Relaxed crystal structures

NbSb (Cmcm), relaxed in r2SCAN:
{"group": "Cmcm", "cell": {"a": 3.67, "b": 10.051, "c": 13.407}, "sites": [["Nb", "4c", 0, 0.1014, 0.25], ["Nb", "8f", 0, 0.4291, 0.1138], ["Sb", "4c", 0, 0.8135, 0.25], ["Sb", "8f", 0, 0.1408, 0.0464]]}
